Relaxed point defects in Cu2CdSnTe2Se2 (Fmm2)

Each is one defect in a periodic cell, named by the atoms that it adds and removes. Nearby atoms may have rearranged, and its site needn't be the most stable one. Unless it was free, the lattice is the bulk crystal's, which may come from another functional.

One Cd vacancy (Cd5Cu12Se12Sn6Te12), relaxed in r2SCAN+rVV10:
47
Lattice="-4.2546 8.5413 5.9196 -4.2546 8.5413 -5.9196 -17.0186 8.5413 0" pbc="T T T"
Se -14.842 12.789 -4.764
Se -10.686 12.835 -4.764
Se -6.359 8.546 -4.611
Se -19.169 17.078 -4.611
Sn -8.47 8.548 -3.193
Cd -17.033 12.803 -3.214
Sn -12.764 12.812 -3.16
Cd -8.494 12.821 -3.214
Sn -17.058 17.076 -3.193
Te -4.243 6.674 -1.587
Te -21.285 18.95 -1.587
Te -8.483 6.42 -1.398
Te -17.015 10.675 -1.369
Te -12.767 10.666 -1.38
Te -8.487 10.676 -1.394
Te -17.041 14.948 -1.394
Te -8.513 14.949 -1.369
Te -12.761 14.958 -1.38
Te -17.045 19.204 -1.398
Cu -6.266 6.41 -0.063
Cu -19.262 19.214 -0.063
Cu -10.627 6.401 0.001
Cu -10.62 10.687 0.022
Cu -6.275 10.694 -0.048
Cu -19.253 14.93 -0.048
Cu -14.908 14.937 0.022
Cu -14.9 19.222 0.001
Cu -2.138 2.059 0.075
Cu -14.878 10.595 0.079
Cu -10.65 15.029 0.079
Cu -23.39 23.565 0.075
Se -10.681 8.538 1.184
Se -6.303 8.546 1.178
Se -19.078 12.814 1.166
Se -14.975 12.797 1.196
Se -10.553 12.827 1.196
Se -6.45 12.81 1.166
Se -19.225 17.078 1.178
Se -14.847 17.086 1.184
Cd -8.493 8.572 2.72
Cd -12.764 12.812 2.706
Cd -17.035 17.052 2.72
Sn -4.255 8.541 2.787
Sn -17.035 12.698 2.823
Sn -8.493 12.926 2.823
Te -8.496 10.715 4.534
Te -17.032 14.909 4.534

One Se vacancy (Cd6Cu12Se11Sn6Te12), loosely relaxed in r2SCAN+rVV10:
47
Lattice="-4.2546 8.5413 5.9196 -4.2546 8.5413 -5.9196 -8.5093 -8.5413 0" pbc="T T T"
Se -10.619 -0.053 -4.808
Se -10.721 4.199 -4.747
Se -6.363 4.269 -4.732
Se -6.431 8.48 -4.731
Cd -12.744 0.02 -3.22
Sn -12.788 4.244 -3.177
Cd -8.549 4.304 -3.182
Sn -8.607 0.029 -3.149
Sn -4.293 4.275 -3.147
Sn -8.436 8.565 -3.1
Te -12.791 2.129 -1.365
Te -4.235 2.131 -1.414
Te -12.866 6.363 -1.383
Te -8.539 6.428 -1.362
Te -4.294 6.426 -1.382
Te -8.493 10.713 -1.354
Te -8.458 -2.08 -1.339
Te -8.42 2.148 -1.348
Cu -10.598 2.729 -0.367
Cu -10.62 -2.727 -0.345
Cu -2.109 2.006 -0.019
Cu -15.042 6.352 -0.023
Cu -10.715 6.487 0.004
Cu -10.642 10.696 0.018
Cu -10.628 14.916 0.009
Cu -6.327 -2.212 0.059
Cu -6.29 2.166 0.072
Cu -6.401 6.455 0.06
Cu -6.387 10.623 0.112
Se -6.218 -0.027 1.147
Se -2.127 4.09 1.219
Se -6.467 4.293 1.173
Se -10.769 8.582 1.208
Se -6.486 12.8 1.191
Se -10.68 4.401 1.255
Se -6.279 8.525 1.276
Sn -12.292 -0.005 2.373
Sn -8.536 4.33 2.745
Cd -8.513 8.549 2.664
Cd -12.881 4.236 2.842
Cd -4.319 4.356 2.795
Cd -7.989 0.039 3.032
Te -12.81 1.982 4.412
Te -4.327 6.563 4.428
Te -8.495 6.434 4.526
Te -8.566 2.235 4.565
Cu -10.758 2.074 5.886

One Se vacancy (Cd6Cu12Se11Sn6Te12), relaxed in HSE06:
47
Lattice="-4.2546 8.5413 5.9196 -4.2546 8.5413 -5.9196 -8.5093 -8.5413 0" pbc="T T T"
Se -10.578 -0.032 -4.755
Se -10.727 4.221 -4.711
Se -6.338 4.269 -4.718
Se -6.441 8.492 -4.705
Cd -12.738 0.004 -3.22
Sn -12.781 4.234 -3.176
Cd -8.524 4.286 -3.186
Sn -8.576 0.013 -3.142
Sn -4.294 4.264 -3.148
Sn -8.429 8.56 -3.095
Te -8.463 -2.077 -1.368
Te -12.804 2.139 -1.399
Te -8.437 2.128 -1.391
Te -4.244 2.144 -1.433
Te -12.865 6.341 -1.421
Te -8.546 6.428 -1.399
Te -4.319 6.4 -1.423
Te -8.507 10.692 -1.387
Cu -10.64 -2.676 -0.324
Cu -10.609 2.695 -0.33
Cu -6.505 -6.447 -0.03
Cu -2.102 2.031 -0.029
Cu -15.048 6.368 -0.012
Cu -10.714 6.485 -0.007
Cu -10.668 10.687 0.009
Cu -10.628 14.925 -0.005
Cu -6.325 -2.191 0.05
Cu -6.315 2.158 0.059
Cu -6.425 6.458 0.062
Cu -6.402 10.639 0.099
Se -6.189 -0.021 1.185
Se -2.105 4.117 1.248
Se -6.487 4.283 1.206
Se -10.768 8.579 1.243
Se -6.492 12.817 1.233
Se -10.651 4.398 1.285
Se -6.274 8.534 1.267
Sn -12.331 -0.01 2.376
Cd -8.481 8.553 2.67
Sn -8.531 4.326 2.75
Cd -4.316 4.349 2.814
Cd -12.861 4.225 2.854
Cd -7.989 0.015 3.026
Te -12.802 1.962 4.396
Te -4.316 6.578 4.411
Te -8.574 2.227 4.513
Te -8.5 6.419 4.492

One interstitial Cu atom (Cd6Cu13Se12Sn6Te12, charge -1), relaxed in r2SCAN+rVV10:
49
Lattice="-4.2546 8.5413 5.9196 -4.2546 8.5413 -5.9196 -8.5093 -8.5413 0" pbc="T T T"
Cu -6.332 6.333 -5.864
Cu -10.607 2.103 -5.829
Se -6.251 4.164 -4.784
Se -6.507 8.5 -4.776
Se -10.905 -0.034 -4.724
Se -10.786 4.264 -4.706
Sn -8.471 -0.015 -3.504
Cd -8.497 3.971 -3.38
Sn -8.604 8.539 -3.251
Sn -12.81 4.316 -3.059
Sn -4.282 4.312 -3.084
Cd -4.421 8.598 -3.123
Te -8.451 6.241 -1.652
Te -8.366 10.842 -1.686
Te -8.585 -2.024 -1.435
Te -8.602 2.034 -1.432
Te -12.791 2.174 -1.301
Te -12.716 6.453 -1.272
Te -4.289 6.456 -1.306
Te -4.27 2.243 -1.245
Cu -8.104 8.544 -0.371
Cu -10.405 10.655 -0.162
Cu -10.478 6.349 -0.056
Cu -6.495 -2.171 -0.006
Cu -6.5 2.135 -0.006
Cu -2.072 2.095 0.029
Cu -6.486 6.483 0.013
Cu -10.628 -2.086 0.051
Cu -10.639 2.17 0.07
Cu -14.873 6.377 0.078
Cu -6.46 10.57 0.062
Se -10.108 8.531 0.967
Se -10.529 -4.262 1.14
Se -6.442 -0.018 1.126
Se -10.662 0.026 1.193
Se -10.624 4.295 1.226
Se -6.605 4.294 1.154
Se -6.504 12.753 1.216
Se -6.351 8.515 1.38
Cd -4.31 4.544 2.427
Cd -8.534 0.018 2.78
Sn -8.588 4.272 2.841
Cd -12.83 4.352 2.775
Sn -12.67 0.036 2.86
Cd -8.514 8.567 3.01
Te -4.224 6.354 4.527
Te -8.445 2.13 4.634
Te -12.712 2.202 4.555
Te -8.52 6.342 4.667

One interstitial Cu atom (Cd6Cu13Se12Sn6Te12, atomic moments summing to 0.7 μB), loosely relaxed in r2SCAN+rVV10:
49
Lattice="-4.2546 8.5413 5.9196 -4.2546 8.5413 -5.9196 -8.5093 -8.5413 0" pbc="T T T"
Cu -10.587 2.104 -5.851
Se -6.249 4.158 -4.792
Se -6.44 8.489 -4.792
Se -10.705 -0.049 -4.745
Se -10.762 4.254 -4.711
Cd -8.481 4.063 -3.372
Sn -8.495 0.005 -3.253
Sn -8.562 8.557 -3.299
Cd -4.306 8.592 -3.184
Sn -12.801 4.293 -3.082
Sn -4.272 4.319 -3.098
Te -8.418 10.808 -1.653
Te -8.507 6.331 -1.612
Te -8.571 -2.1 -1.395
Te -8.581 2.13 -1.391
Te -12.799 2.148 -1.333
Te -4.259 2.229 -1.287
Te -12.72 6.437 -1.337
Te -4.296 6.466 -1.34
Cu -8.262 8.59 -0.235
Cu -10.434 10.589 -0.106
Cu -6.468 -2.172 0.016
Cu -2.077 2.09 0.005
Cu -6.459 2.184 0
Cu -10.536 6.359 -0.03
Cu -6.504 6.529 -0.021
Cu -6.478 10.557 0.039
Cu -10.583 14.865 0.027
Cu -10.665 -2.128 0.052
Cu -10.669 2.134 0.062
Cu -14.843 6.34 0.059
Se -10.543 -4.297 1.149
Se -6.41 0.007 1.098
Se -6.575 4.338 1.137
Se -10.422 8.502 1.115
Se -10.669 -0.002 1.19
Se -10.604 4.269 1.198
Se -6.494 12.737 1.2
Se -6.355 8.521 1.359
Cd -4.307 4.535 2.465
Cd -8.509 0.026 2.745
Cd -12.81 4.317 2.724
Sn -8.566 4.28 2.821
Sn -12.668 0.04 2.862
Cd -8.531 8.564 2.954
Te -4.2 6.374 4.54
Te -8.442 2.141 4.586
Te -12.698 2.198 4.56
Te -8.517 6.359 4.643

One interstitial Cu atom (Cd12Cu25Se24Sn12Te24, charge +1), relaxed in r2SCAN+rVV10:
97
Lattice="0 -12.8119 5.9196 8.5093 0 -11.8391 8.5093 0 11.8391" pbc="T T T"
Sn 8.507 -4.275 -9.049
Te 8.51 -6.407 -7.292
Te 8.515 -2.121 -7.321
Cu 6.378 -6.41 -5.892
Cu 6.407 -2.145 -5.896
Cu 10.617 -2.149 -5.898
Se 10.525 -0.006 -4.75
Se 6.454 -8.543 -4.737
Se 10.571 -8.541 -4.72
Se 6.316 -4.274 -4.737
Se 10.715 -4.276 -4.749
Cd 8.515 -12.8 -3.22
Cd 8.518 -4.266 -3.225
Sn 8.507 -8.532 -3.132
Sn 4.265 -4.269 -3.136
Sn 12.767 -4.266 -3.143
Te 8.528 -10.674 -1.392
Te 4.262 -6.405 -1.385
Te 8.519 -6.389 -1.395
Te 12.773 -6.398 -1.379
Te 4.25 -2.12 -1.403
Te 8.53 -2.136 -1.398
Te 12.783 -2.143 -1.376
Cu 6.41 -10.667 0.021
Cu 10.655 -10.68 0.024
Cu 2.138 -6.399 0.026
Cu 6.401 -6.412 0.016
Cu 10.635 -6.403 0.016
Cu 10.658 -2.153 0.019
Cu 2.147 -2.146 0.025
Cu 6.387 -2.139 -0.029
Cu 14.891 -2.141 0.046
Se 6.425 -4.261 1.147
Se 6.447 -12.809 1.162
Se 2.21 -8.53 1.192
Se 6.324 -8.537 1.184
Se 10.72 -8.539 1.167
Se 14.836 -8.546 1.189
Se 2.058 -4.273 1.194
Se 10.555 -4.273 1.188
Se 14.963 -4.282 1.185
Se 2.196 -0.002 1.166
Se 6.314 -0.011 1.156
Se 14.824 0 1.189
Cd 4.279 -12.798 2.707
Cd 8.526 -8.526 2.695
Cd 4.256 -4.27 2.709
Cd 12.762 -4.274 2.701
Sn 8.48 -12.804 2.783
Cd 12.613 -12.805 2.779
Sn 4.271 -8.543 2.788
Sn 12.766 -8.541 2.779
Sn 8.47 -4.277 2.751
Sn 4.249 0.001 2.76
Te 4.254 -10.679 4.539
Te 8.516 -10.655 4.523
Te 4.257 -6.396 4.529
Te 8.53 -6.397 4.53
Te 12.777 -6.4 4.528
Te 4.25 -2.122 4.538
Te 8.581 -2.115 4.528
Te 12.786 -2.143 4.529
Te 12.776 -10.66 4.554
Cu 6.398 -10.683 5.934
Cu 10.629 -10.664 5.935
Cu 14.915 -10.682 5.948
Cu 2.143 -6.417 5.943
Cu 6.391 -6.398 5.913
Cu 10.661 -6.417 5.943
Cu 6.402 -2.148 5.94
Cu 2.133 -10.668 5.955
Cu 10.695 -2.136 5.977
Se 10.762 -12.81 7.062
Se 6.43 -8.535 7.076
Se 10.554 -8.544 7.109
Se 6.329 -4.272 7.102
Se 10.717 -4.28 7.103
Se 10.571 -0.008 7.117
Se 6.417 -0.005 7.259
Cd 8.577 -12.799 8.506
Cd 4.258 -8.524 8.635
Cd 12.766 -8.528 8.619
Cd 8.527 -4.272 8.631
Sn 12.783 -12.801 8.719
Sn 8.474 -8.525 8.68
Sn 8.565 -0.002 8.771
Te 4.27 -10.678 10.45
Te 8.585 -10.682 10.464
Te 12.791 -10.652 10.453
Te 8.524 -6.405 10.455
Te 8.512 -2.161 10.484
Cu 6.983 -12.803 10.766
Cu 6.393 -10.669 11.877
Cu 10.713 -10.685 11.925
Cu 6.405 -6.415 11.858
Cd 8.526 -8.528 14.551
Te 8.525 -10.649 16.389

One interstitial Cu atom (Cd6Cu13Se12Sn6Te12, charge +1), loosely relaxed in HSE06:
49
Lattice="-4.2546 8.5413 5.9196 -4.2546 8.5413 -5.9196 -8.5093 -8.5413 0" pbc="T T T"
Cu -10.606 2.147 -5.858
Se -10.745 4.276 -4.697
Se -6.3 4.254 -4.724
Se -6.512 8.524 -4.744
Se -10.602 -0.022 -4.569
Sn -12.829 4.279 -3.174
Cd -8.517 4.288 -3.221
Sn -8.464 0.014 -3.091
Sn -4.268 4.289 -3.142
Sn -8.529 8.555 -3.138
Cd -4.429 8.57 -3.136
Te -8.478 -2.139 -1.411
Te -12.737 2.199 -1.411
Te -8.464 2.154 -1.417
Te -4.214 2.157 -1.439
Te -12.681 6.433 -1.44
Te -8.491 6.425 -1.432
Te -4.244 6.403 -1.407
Te -8.476 10.693 -1.439
Cu -14.291 8.548 -1.074
Cu -6.337 -2.171 -0.018
Cu -10.616 -2.149 -0.003
Cu -10.595 2.111 -0.011
Cu -6.335 2.144 0
Cu -2.09 2.108 -0.012
Cu -14.855 6.374 0.018
Cu -6.376 6.377 0.012
Cu -6.361 10.674 0.002
Cu -10.596 14.92 0.008
Cu -10.573 6.396 0.062
Cu -10.551 10.654 0.054
Se -6.262 -0.016 1.144
Se -10.586 -4.293 1.162
Se -10.734 -0.012 1.178
Se -10.581 4.239 1.184
Se -6.499 4.257 1.209
Se -10.726 8.527 1.207
Se -6.317 8.527 1.168
Se -6.475 12.798 1.207
Cd -8.453 0.038 2.57
Cd -12.78 4.279 2.703
Cd -4.281 4.285 2.685
Cd -8.501 8.546 2.707
Sn -4.289 8.551 2.732
Sn -8.554 4.287 2.757
Te -12.711 2.116 4.491
Te -8.431 2.147 4.51
Te -8.462 6.392 4.493
Te -4.213 6.435 4.481

One interstitial Cu atom (Cd6Cu13Se12Sn6Te12, atomic moments summing to 0.7 μB), relaxed in HSE06:
49
Lattice="-4.2546 8.5413 5.9196 -4.2546 8.5413 -5.9196 -8.5093 -8.5413 0" pbc="T T T"
Cu -10.574 2.172 -5.86
Se -10.565 4.288 -4.785
Se -6.268 4.258 -4.722
Se -6.507 8.531 -4.744
Se -10.624 0.019 -4.536
Sn -12.81 4.279 -3.254
Cd -8.477 4.276 -3.224
Sn -8.476 0.013 -3.08
Sn -4.249 4.282 -3.134
Sn -8.52 8.552 -3.136
Cd -4.444 8.616 -3.101
Te -4.229 2.131 -1.462
Te -8.478 -2.135 -1.399
Te -12.766 2.19 -1.357
Te -8.47 2.151 -1.397
Te -8.504 6.424 -1.424
Te -4.256 6.409 -1.43
Te -12.737 6.461 -1.379
Te -8.491 10.684 -1.428
Cu -14.276 8.546 -1.02
Cu -6.305 -2.154 -0.054
Cu -10.636 -2.149 -0.016
Cu -10.616 2.105 -0.007
Cu -2.105 2.112 -0.03
Cu -6.332 2.153 0.003
Cu -6.378 6.37 -0.002
Cu -10.584 10.661 0.04
Cu -6.382 10.657 0.024
Cu -10.595 14.926 0.013
Cu -14.892 6.373 0.095
Cu -10.608 6.421 0.05
Se -6.247 -0.018 1.133
Se -2.216 4.245 1.105
Se -10.712 -0.026 1.194
Se -10.598 4.25 1.162
Se -6.501 4.263 1.203
Se -10.729 8.547 1.225
Se -6.305 8.501 1.179
Se -6.459 12.783 1.223
Cd -8.423 -0.034 2.585
Cd -12.762 4.277 2.714
Sn -8.569 4.287 2.737
Cd -4.295 4.285 2.687
Cd -8.499 8.541 2.688
Sn -4.266 8.542 2.745
Te -8.421 2.124 4.449
Te -12.704 2.109 4.503
Te -8.435 6.404 4.463
Te -4.214 6.437 4.495

One interstitial Cu atom (Cd6Cu13Se12Sn6Te12, charge -1), relaxed in HSE06:
49
Lattice="-4.2546 8.5413 5.9196 -4.2546 8.5413 -5.9196 -8.5093 -8.5413 0" pbc="T T T"
Cu -10.631 2.091 -5.835
Se -6.527 8.509 -4.759
Se -10.924 -0.037 -4.704
Se -6.238 4.19 -4.747
Se -10.783 4.261 -4.674
Sn -8.482 -0.035 -3.534
Cd -8.487 3.953 -3.349
Sn -8.61 8.528 -3.274
Sn -12.785 4.296 -3.051
Sn -4.282 4.291 -3.079
Cd -4.432 8.585 -3.117
Te -8.454 6.273 -1.683
Te -8.382 10.8 -1.712
Te -8.617 1.987 -1.465
Te -8.594 -1.991 -1.444
Te -12.796 2.176 -1.319
Te -4.269 2.239 -1.275
Te -12.723 6.426 -1.299
Te -4.291 6.422 -1.34
Cu -8.076 8.546 -0.356
Cu -10.474 6.363 -0.054
Cu -10.423 10.669 -0.148
Cu -6.508 -2.164 -0.004
Cu -10.636 -2.091 0.046
Cu -6.522 2.142 -0.034
Cu -2.066 2.12 0.03
Cu -6.48 6.481 0.021
Cu -10.583 14.888 0.037
Cu -10.637 2.179 0.079
Cu -14.905 6.39 0.069
Cu -6.457 10.599 0.07
Se -10.074 8.542 0.967
Se -10.495 -4.26 1.189
Se -10.681 0.023 1.237
Se -6.437 -0.003 1.154
Se -6.619 4.295 1.183
Se -6.526 12.774 1.247
Se -10.602 4.303 1.264
Se -6.278 8.521 1.403
Cd -4.303 4.484 2.43
Cd -8.531 0.005 2.798
Cd -12.83 4.393 2.781
Sn -12.653 0.041 2.87
Sn -8.586 4.278 2.856
Cd -8.486 8.558 2.988
Te -12.723 2.203 4.505
Te -4.226 6.357 4.468
Te -8.459 2.143 4.604
Te -8.528 6.336 4.645

Cd in place of one Cu atom (Cd7Cu11Se12Sn6Te12, charge +1), loosely relaxed in HSE06:
48
Lattice="-4.2546 8.5413 5.9196 -4.2546 8.5413 -5.9196 -8.5093 -8.5413 0" pbc="T T T"
Se -6.3 4.262 -4.715
Se -6.497 8.517 -4.72
Se -10.579 -0.145 -4.609
Se -10.725 4.389 -4.61
Cd -8.455 4.304 -3.161
Cd -4.353 8.54 -3.163
Sn -8.475 0.001 -3.094
Sn -12.832 4.302 -3.099
Sn -4.258 4.275 -3.14
Sn -8.536 8.557 -3.142
Te -8.484 -2.148 -1.412
Te -8.509 2.141 -1.414
Te -4.282 2.148 -1.426
Te -12.749 2.159 -1.418
Te -12.752 6.448 -1.413
Te -4.231 6.388 -1.41
Te -8.498 6.452 -1.407
Te -8.463 10.69 -1.435
Cu -10.617 -2.159 0.009
Cu -6.355 -2.112 -0.017
Cu -10.63 2.118 0.004
Cu -6.395 2.14 0.02
Cu -14.881 6.354 -0.024
Cu -10.628 6.394 0.007
Cu -6.364 6.392 -0.01
Cu -6.361 10.637 0.014
Cu -10.622 14.926 0.007
Cu -2.202 2.114 0.063
Cu -10.538 10.664 0.068
Se -10.566 -4.286 1.195
Se -10.749 -0.014 1.175
Se -6.301 0.002 1.178
Se -10.563 4.252 1.172
Se -6.481 4.279 1.179
Se -10.74 8.524 1.199
Se -6.322 8.508 1.181
Se -6.5 12.78 1.173
Cd -8.535 -0.042 2.627
Cd -12.785 4.356 2.619
Sn -8.522 4.337 2.734
Cd -4.286 4.284 2.691
Sn -4.282 8.498 2.734
Cd -8.524 8.557 2.7
Te -8.312 2.139 4.386
Te -12.938 2.16 4.379
Te -8.485 6.415 4.498
Te -4.245 6.422 4.494
Cd -10.629 2.119 5.864

Cd in place of one Cu atom (Cd7Cu11Se12Sn6Te12, atomic moments summing to 0.7 μB), relaxed in HSE06:
48
Lattice="-4.2546 8.5413 5.9196 -4.2546 8.5413 -5.9196 -8.5093 -8.5413 0" pbc="T T T"
Cu -6.392 6.395 -5.867
Se -6.283 4.249 -4.702
Se -6.493 8.533 -4.701
Se -10.597 -0.131 -4.62
Se -10.745 4.405 -4.598
Cd -8.453 4.299 -3.195
Cd -4.346 8.54 -3.154
Sn -8.498 -0.002 -3.104
Sn -12.854 4.303 -3.084
Sn -4.243 4.275 -3.126
Sn -8.52 8.565 -3.117
Te -8.471 -2.162 -1.453
Te -12.754 2.162 -1.399
Te -8.481 2.156 -1.445
Te -4.271 2.158 -1.411
Te -12.763 6.437 -1.396
Te -8.523 6.422 -1.434
Te -4.233 6.389 -1.394
Te -8.488 10.717 -1.448
Cu -10.588 -2.138 -0.017
Cu -6.365 -2.088 -0.023
Cu -10.602 2.139 -0.032
Cu -6.39 2.153 0.02
Cu -14.908 6.341 -0.016
Cu -10.632 6.395 0.01
Cu -6.393 6.409 -0.023
Cu -6.389 10.649 0
Cu -2.217 2.159 0.126
Cu -10.541 10.658 0.076
Se -10.55 0.012 1.082
Se -6.479 8.523 1.136
Se -10.605 -4.23 1.233
Se -6.258 0.013 1.184
Se -10.557 4.248 1.172
Se -6.48 4.292 1.181
Se -10.759 8.523 1.2
Se -6.477 12.772 1.205
Cd -8.48 -0.052 2.628
Sn -4.261 8.47 2.625
Cd -12.762 4.276 2.661
Sn -8.516 4.336 2.734
Cd -4.313 4.356 2.745
Cd -8.557 8.563 2.707
Te -12.995 2.133 4.414
Te -8.308 2.15 4.389
Te -8.488 6.41 4.505
Te -4.285 6.426 4.566
Cd -10.671 2.147 5.837

One interstitial Se atom (Cd6Cu12Se13Sn6Te12), loosely relaxed in r2SCAN+rVV10:
49
Lattice="-4.2546 8.5413 5.9196 -4.2546 8.5413 -5.9196 -8.5093 -8.5413 0" pbc="T T T"
Se -6.364 4.243 -4.763
Se -10.504 -0.17 -4.713
Se -10.752 3.808 -4.66
Se -6.167 8.521 -4.74
Cd -8.553 4.259 -3.205
Sn -4.287 4.326 -3.194
Sn -8.247 8.632 -3.181
Cd -12.605 0.007 -3.121
Sn -8.462 -0.035 -3.093
Sn -12.814 4.162 -3.113
Te -8.529 6.442 -1.456
Te -8.574 -2.223 -1.414
Te -4.164 2.228 -1.425
Te -4.282 6.386 -1.367
Te -8.495 10.717 -1.386
Te -12.775 2.1 -1.303
Te -8.472 2.126 -1.341
Te -12.808 6.292 -1.334
Cu -6.345 2.605 -0.057
Cu -6.444 6.525 -0.064
Cu -14.841 10.365 -0.092
Cu -10.678 -2.223 0.037
Cu -2.18 -2.131 0
Cu -10.613 2.106 0.025
Cu -2.02 2.074 -0.023
Cu -14.945 6.306 0.002
Cu -10.645 6.364 0.016
Cu -6.589 -2.674 0.09
Cu -10.597 10.634 0.053
Cu -6.408 10.639 0.053
Se -5.581 0.503 0.723
Se -10.938 -0.057 1.11
Se -10.583 -4.351 1.17
Se -10.544 4.235 1.169
Se -10.709 8.493 1.176
Se -6.514 8.544 1.22
Se -6.487 12.772 1.157
Se -6.501 4.519 1.273
Se -6.878 -1.15 1.936
Cd -12.779 4.268 2.625
Cd -4.261 4.279 2.688
Cd -9.012 0.019 2.828
Cd -8.643 8.51 2.841
Sn -4.443 8.52 2.758
Sn -8.566 4.34 2.863
Te -12.695 2.121 4.449
Te -8.436 2.121 4.509
Te -4.301 6.402 4.514
Te -8.667 6.402 4.703

One interstitial Se atom (Cd6Cu12Se13Sn6Te12), loosely relaxed in HSE06:
49
Lattice="-4.2546 8.5413 5.9196 -4.2546 8.5413 -5.9196 -8.5093 -8.5413 0" pbc="T T T"
Se -10.477 -0.153 -4.69
Se -6.332 4.237 -4.722
Se -6.162 8.526 -4.718
Se -10.769 3.838 -4.639
Cd -8.547 4.238 -3.207
Sn -4.276 4.308 -3.171
Sn -8.191 8.66 -3.166
Cd -12.581 -0.009 -3.122
Sn -8.462 -0.043 -3.096
Sn -12.809 4.163 -3.106
Te -8.592 -2.221 -1.464
Te -8.546 6.466 -1.528
Te -8.484 2.105 -1.378
Te -4.194 2.223 -1.429
Te -12.811 6.282 -1.366
Te -4.284 6.371 -1.392
Te -8.483 10.712 -1.392
Te -12.776 2.106 -1.331
Cu -6.472 6.523 -0.074
Cu -14.851 10.388 -0.093
Cu -10.68 -2.225 0.036
Cu -2.174 -2.135 0.009
Cu -10.62 2.118 0.035
Cu -2.031 2.086 -0.027
Cu -6.369 2.554 -0.046
Cu -14.961 6.322 -0.001
Cu -10.636 6.389 -0.011
Cu -6.6 -2.653 0.054
Cu -10.609 10.632 0.054
Cu -6.401 10.644 0.061
Se -5.532 0.442 0.772
Se -10.966 -0.054 1.144
Se -10.569 -4.349 1.208
Se -10.52 4.258 1.185
Se -10.717 8.501 1.219
Se -6.504 12.789 1.186
Se -6.514 4.498 1.286
Se -6.498 8.539 1.254
Se -6.877 -1.122 1.918
Cd -12.774 4.254 2.614
Cd -4.264 4.27 2.7
Cd -9.024 -0.003 2.842
Sn -4.444 8.524 2.768
Sn -8.556 4.337 2.854
Cd -8.633 8.512 2.853
Te -12.711 2.117 4.426
Te -8.445 2.138 4.479
Te -4.309 6.415 4.486
Te -8.66 6.384 4.671

One interstitial Se atom (Cd6Cu12Se13Sn6Te12, charge -2), relaxed in HSE06:
49
Lattice="-4.2546 8.5413 5.9196 -4.2546 8.5413 -5.9196 -8.5093 -8.5413 0" pbc="T T T"
Cu -6.332 6.464 -5.802
Se -10.615 -0.017 -4.588
Se -6.306 4.322 -4.639
Se -6.436 8.599 -4.618
Sn -12.625 3.19 -4.018
Se -11.547 5.437 -3.325
Cd -8.647 4.327 -3.156
Sn -8.535 0.039 -3.078
Sn -4.268 4.288 -3.111
Sn -8.522 8.583 -3.107
Cd -12.811 0.102 -2.923
Te -8.427 -2.107 -1.375
Te -8.531 2.177 -1.369
Te -4.266 2.15 -1.433
Te -4.226 6.373 -1.365
Te -8.521 10.693 -1.351
Te -12.802 2.324 -1.266
Te -8.516 6.48 -1.346
Te -12.8 6.365 -1.18
Cu -6.184 -1.939 -0.18
Cu -10.578 -2.18 0.022
Cu -6.376 2.195 0.036
Cu -2.152 2.178 0.016
Cu -6.372 6.382 0.025
Cu -14.822 10.55 -0.023
Cu -10.677 10.78 0.031
Cu -10.655 2.126 0.086
Cu -14.988 6.42 0.147
Cu -10.645 6.517 0.133
Cu -6.412 10.691 0.081
Se -5.724 -4.248 0.56
Se -10.686 -0.043 1.233
Se -6.261 0.064 1.191
Se -2.237 4.286 1.236
Se -6.262 8.529 1.166
Se -10.529 4.312 1.251
Se -6.523 4.292 1.252
Se -10.754 8.66 1.274
Se -6.472 12.809 1.272
Cd -8.473 8.663 2.602
Cd -8.49 -0.26 2.739
Cd -12.742 4.289 2.728
Sn -12.75 -0.009 2.76
Cd -4.322 4.273 2.752
Sn -8.533 4.279 2.874
Te -8.423 2.008 4.375
Te -8.297 6.557 4.368
Te -12.743 2.1 4.48
Te -4.253 6.447 4.527

One interstitial Se atom (Cd6Cu12Se13Sn6Te12, charge -1, atomic moments summing to 0.7 μB), relaxed in HSE06:
49
Lattice="-4.2546 8.5413 5.9196 -4.2546 8.5413 -5.9196 -8.5093 -8.5413 0" pbc="T T T"
Cu -6.393 6.376 -5.859
Se -10.515 3.995 -4.796
Se -10.521 -0.029 -4.654
Se -6.26 4.191 -4.73
Se -6.227 8.491 -4.655
Sn -4.203 4.248 -3.167
Sn -12.711 4.288 -3.174
Cd -8.466 4.287 -3.228
Sn -8.331 8.552 -3.176
Sn -8.475 -0.044 -3.083
Cd -12.637 0.086 -3.055
Te -4.282 6.367 -1.451
Te -8.483 -2.167 -1.359
Te -8.505 2.111 -1.365
Te -4.263 2.18 -1.381
Te -8.55 6.424 -1.434
Te -8.463 10.641 -1.415
Te -12.739 2.178 -1.307
Te -12.821 6.328 -1.191
Cu -14.774 10.498 -0.121
Cu -10.676 -2.342 -0.043
Cu -2.085 2.029 -0.004
Cu -6.428 6.444 -0.045
Cu -10.622 10.608 -0.034
Cu -10.615 2.048 0.109
Cu -6.432 2.287 0.101
Cu -10.654 6.344 0.118
Cu -15.053 6.415 0.095
Cu -6.362 10.634 0.059
Cu -6.466 -2.273 0.253
Se -5.652 0.106 0.732
Se -10.982 -0.169 1.089
Se -2.13 4.141 1.181
Se -6.407 12.817 1.185
Se -10.483 4.204 1.268
Se -6.472 4.367 1.252
Se -10.698 8.527 1.263
Se -6.428 8.503 1.253
Cd -8.628 0.767 1.845
Se -7.295 -1.297 2.585
Cd -4.237 4.236 2.697
Cd -12.725 4.273 2.71
Cd -8.558 8.53 2.832
Sn -4.368 8.524 2.789
Sn -8.469 4.322 2.882
Te -8.421 2.025 4.322
Te -12.719 2.104 4.488
Te -4.313 6.387 4.485
Te -8.56 6.391 4.613
